Relaxed point defects in Ag2SnTe2Se (Cmc21)

Each is one defect in a periodic cell, named by the atoms that it adds and removes. Nearby atoms may have rearranged, and its site needn't be the most stable one. Unless it was free, the lattice is the bulk crystal's, which may come from another functional.

Na in place of one Sn atom (Ag16NaSe8Sn7Te16, charge -3), relaxed in r2SCAN+rVV10:
48
Lattice="0 -7.6246 7.2447 0 -7.6246 -7.2447 13.4554 0 0" pbc="T T T"
Te 2.223 -6.24 -4.69
Se 6.726 -6.39 -4.607
Te 4.461 -10.128 -4.538
Se 13.362 -10.081 -4.465
Te 8.983 -10.035 -4.543
Te 11.542 -5.929 -4.444
Ag 11.197 -8.506 -3.768
Ag 9.002 -5.402 -3.757
Sn 6.693 -8.838 -3.682
Ag 2.14 -8.748 -3.719
Ag 4.493 -5.214 -3.669
Na 0.399 -4.524 -3.245
Se 13.436 -12.656 -0.954
Te 2.268 -8.964 -0.967
Te 11.186 -8.954 -0.996
Se 6.722 -8.912 -0.993
Te 9.016 -5.247 -0.994
Te 2.19 -1.523 -1.029
Se 6.763 -1.287 -0.991
Te 4.482 -12.822 -0.888
Te 8.993 -12.817 -0.852
Te 4.453 -5.185 -0.909
Te 11.255 -1.388 -0.877
Se 13.391 -5.131 -0.6
Ag 2.11 -14.167 -0.136
Sn 6.734 -6.42 -0.097
Ag 8.912 -2.649 -0.054
Sn 6.73 -14.091 -0.034
Ag 4.568 -10.199 0.033
Ag 8.895 -10.177 0.025
Sn 13.444 -10.159 -0.008
Ag 4.604 -2.541 -0.041
Ag 2.13 -6.426 0.099
Sn 13.445 -2.731 0.131
Ag 11.302 -14.086 0.166
Ag 11.251 -6.462 0.189
Se 0 -9.886 2.485
Se 6.826 -6.383 2.559
Te 8.957 -10.278 2.782
Te 4.479 -10.165 2.787
Te 2.342 -6.088 2.84
Te 11.159 -6.273 2.921
Ag 2.16 -8.767 3.438
Sn 6.753 -8.854 3.545
Ag 11.267 -8.973 3.596
Ag 4.849 -5.051 3.667
Ag 8.816 -4.959 3.672
Sn 13.443 -4.937 3.656

Na in place of one Sn atom (Ag16NaSe8Sn7Te16, charge -1), loosely relaxed in r2SCAN+rVV10:
48
Lattice="0 -7.6246 7.2447 0 -7.6246 -7.2447 13.4554 0 0" pbc="T T T"
Te 4.479 -10.137 -4.572
Te 9.035 -9.996 -4.567
Se 6.63 -6.465 -4.645
Te 1.54 -6.259 -4.641
Se 13.4 -10.201 -4.469
Te 12.155 -6.038 -4.43
Ag 2.179 -8.76 -3.85
Ag 11.319 -8.533 -3.855
Sn 6.72 -8.895 -3.663
Ag 8.355 -4.881 -3.478
Ag 4.908 -4.884 -3.45
Na 0.652 -3.896 -3.05
Te 2.257 -8.953 -1.072
Te 11.134 -8.985 -1.076
Se 13.429 -12.669 -0.991
Se 6.706 -8.979 -0.994
Te 2.135 -1.607 -1.009
Se 6.705 -1.317 -1.018
Te 9.019 -5.267 -0.886
Te 9.061 -12.961 -0.79
Te 4.371 -12.916 -0.81
Te 4.393 -5.272 -0.831
Te 11.234 -1.443 -0.837
Se 13.338 -5.186 -0.73
Sn 6.702 -14.103 -0.077
Ag 8.893 -10.285 -0.124
Ag 4.498 -10.241 -0.126
Sn 13.43 -10.142 -0.139
Sn 6.716 -6.499 -0.068
Ag 4.571 -2.609 -0.086
Ag 8.836 -2.638 -0.07
Ag 2.021 -14.281 -0.047
Ag 1.993 -6.497 0.119
Ag 11.312 -6.578 0.209
Sn 13.388 -2.845 0.163
Ag 11.431 -14.153 0.253
Se 13.449 -9.664 2.323
Te 4.452 -10.081 2.64
Te 9.016 -10.121 2.641
Se 6.797 -6.41 2.632
Te 2.341 -6.087 2.806
Te 11.105 -6.291 2.911
Sn 6.746 -8.871 3.545
Ag 2.171 -8.722 3.474
Sn 13.417 -5.04 3.644
Ag 11.329 -8.964 3.673
Ag 4.78 -5.033 3.746
Ag 8.838 -4.892 3.737

Na in place of one Sn atom (Ag16NaSe8Sn7Te16, charge +1), loosely relaxed in r2SCAN+rVV10:
48
Lattice="0 -7.6246 7.2447 0 -7.6246 -7.2447 13.4554 0 0" pbc="T T T"
Te 1.489 -6.614 -4.894
Se 13.326 -10.254 -4.576
Se 6.514 -6.458 -4.614
Te 4.461 -10.251 -4.516
Te 9.052 -9.945 -4.494
Te 12.255 -6.267 -4.513
Ag 2.107 -9.008 -3.691
Sn 6.671 -8.898 -3.63
Ag 11.377 -8.69 -3.568
Ag 8.286 -4.9 -3.5
Ag 5.094 -4.653 -3.289
Na 1.985 -4.225 -2.981
Se 13.13 -4.908 -1.311
Se 13.326 -12.592 -1.009
Te 2.205 -8.867 -0.965
Se 6.698 -8.932 -0.953
Se 6.743 -1.275 -0.997
Te 4.328 -12.797 -0.868
Te 9.01 -5.206 -0.899
Te 2.229 -1.581 -0.92
Te 11.205 -1.231 -0.871
Te 8.925 -12.787 -0.806
Te 11.166 -8.902 -0.85
Te 4.317 -5.333 -0.765
Ag 1.935 -14.162 -0.43
Sn 6.61 -14.071 -0.058
Ag 1.474 -6.306 -0.102
Ag 4.473 -10.174 -0.015
Ag 8.873 -10.169 0.015
Sn 13.451 -10.151 0.016
Sn 6.721 -6.468 -0.046
Ag 4.717 -2.675 -0.011
Sn 13.335 -2.74 0.009
Ag 8.941 -2.58 -0.005
Ag 11.477 -6.307 0.115
Ag 11.188 -13.967 0.196
Se 0.038 -10.435 2.563
Se 6.823 -6.414 2.636
Te 2.194 -6.221 2.599
Te 4.382 -9.934 2.736
Te 9.12 -10.114 2.763
Te 11.132 -6.343 2.815
Sn 6.79 -8.88 3.564
Ag 11.658 -8.941 3.625
Ag 4.675 -5.258 3.641
Sn 13.395 -5.04 3.596
Ag 1.727 -8.697 3.672
Ag 8.903 -4.926 3.655

Na in place of one Sn atom (Ag16NaSe8Sn7Te16, charge -2, atomic moments summing to 0.7 μB), loosely relaxed in r2SCAN+rVV10:
48
Lattice="0 -7.6246 7.2447 0 -7.6246 -7.2447 13.4554 0 0" pbc="T T T"
Te 2.076 -6.29 -4.737
Se 6.732 -6.361 -4.571
Te 4.493 -10.165 -4.541
Se 13.324 -10.071 -4.463
Te 8.993 -10.027 -4.525
Te 11.736 -5.831 -4.421
Ag 11.144 -8.384 -3.823
Ag 2.156 -8.809 -3.748
Sn 6.698 -8.827 -3.67
Ag 9.125 -5.447 -3.715
Ag 4.386 -5.289 -3.689
Na 0.601 -4.282 -3.135
Te 11.176 -8.959 -1.067
Te 2.149 -1.552 -1.053
Se 13.407 -12.631 -0.959
Te 2.284 -8.935 -0.989
Se 6.728 -8.925 -0.987
Se 6.756 -1.275 -0.983
Te 4.45 -5.188 -0.898
Te 9.003 -5.211 -0.924
Te 11.268 -1.384 -0.87
Te 4.475 -12.812 -0.845
Te 9.033 -12.847 -0.788
Se 13.361 -5.171 -0.629
Ag 2.077 -14.163 -0.211
Sn 13.45 -10.123 -0.064
Sn 6.727 -6.443 -0.085
Ag 4.568 -2.52 -0.068
Sn 6.734 -14.081 -0.009
Ag 4.556 -10.17 0.037
Ag 8.918 -10.177 0.01
Ag 8.913 -2.592 -0.039
Ag 2.109 -6.404 0.108
Sn 13.421 -2.774 0.145
Ag 11.354 -14.127 0.25
Ag 11.242 -6.497 0.185
Se 0.01 -9.851 2.429
Se 6.858 -6.445 2.597
Te 8.989 -10.3 2.78
Te 4.46 -10.169 2.796
Te 2.336 -6.038 2.842
Te 11.149 -6.272 2.922
Ag 2.157 -8.726 3.402
Ag 11.294 -8.974 3.6
Sn 6.763 -8.905 3.567
Ag 4.877 -5.093 3.691
Ag 8.829 -4.952 3.731
Sn 13.421 -4.925 3.657

Na in place of one Sn atom (Ag16NaSe8Sn7Te16, atomic moments summing to 0.7 μB), relaxed in r2SCAN+rVV10:
48
Lattice="0 -7.6246 7.2447 0 -7.6246 -7.2447 13.4554 0 0" pbc="T T T"
Te 1.423 -6.558 -4.745
Se 13.385 -10.278 -4.603
Se 6.544 -6.46 -4.627
Te 12.134 -6.35 -4.568
Te 4.465 -10.166 -4.546
Te 8.998 -10.037 -4.53
Ag 2.125 -8.984 -3.675
Ag 11.333 -8.793 -3.655
Sn 6.696 -8.886 -3.621
Ag 8.287 -4.886 -3.503
Ag 5.149 -4.648 -3.315
Na 1.952 -4.148 -2.938
Se 13.243 -5.001 -1.231
Se 13.429 -12.616 -1.054
Te 2.151 -1.483 -1.03
Se 6.712 -1.249 -0.994
Te 11.16 -8.971 -0.916
Te 2.213 -8.894 -0.925
Se 6.689 -8.911 -0.944
Te 9.033 -5.225 -0.912
Te 11.198 -1.307 -0.851
Te 4.403 -12.763 -0.822
Te 8.978 -12.749 -0.799
Te 4.373 -5.253 -0.784
Ag 2.073 -14.087 -0.186
Sn 6.689 -14.041 -0.055
Ag 4.564 -2.537 -0.073
Sn 13.433 -10.171 0.01
Ag 4.493 -10.138 0.029
Sn 6.738 -6.444 -0.045
Ag 1.683 -6.307 -0.046
Sn 13.367 -2.783 -0.019
Ag 8.856 -2.584 -0.047
Ag 11.318 -13.96 0.057
Ag 8.846 -10.127 0.087
Ag 11.499 -6.417 0.081
Se 13.385 -10.552 2.524
Se 6.742 -6.373 2.64
Te 2.214 -6.266 2.671
Te 9.088 -10.062 2.819
Te 4.367 -9.927 2.767
Te 11.124 -6.38 2.79
Ag 1.546 -8.783 3.49
Sn 6.754 -8.833 3.573
Sn 13.383 -5.063 3.571
Ag 11.708 -8.945 3.671
Ag 4.584 -5.137 3.671
Ag 8.861 -5.015 3.672
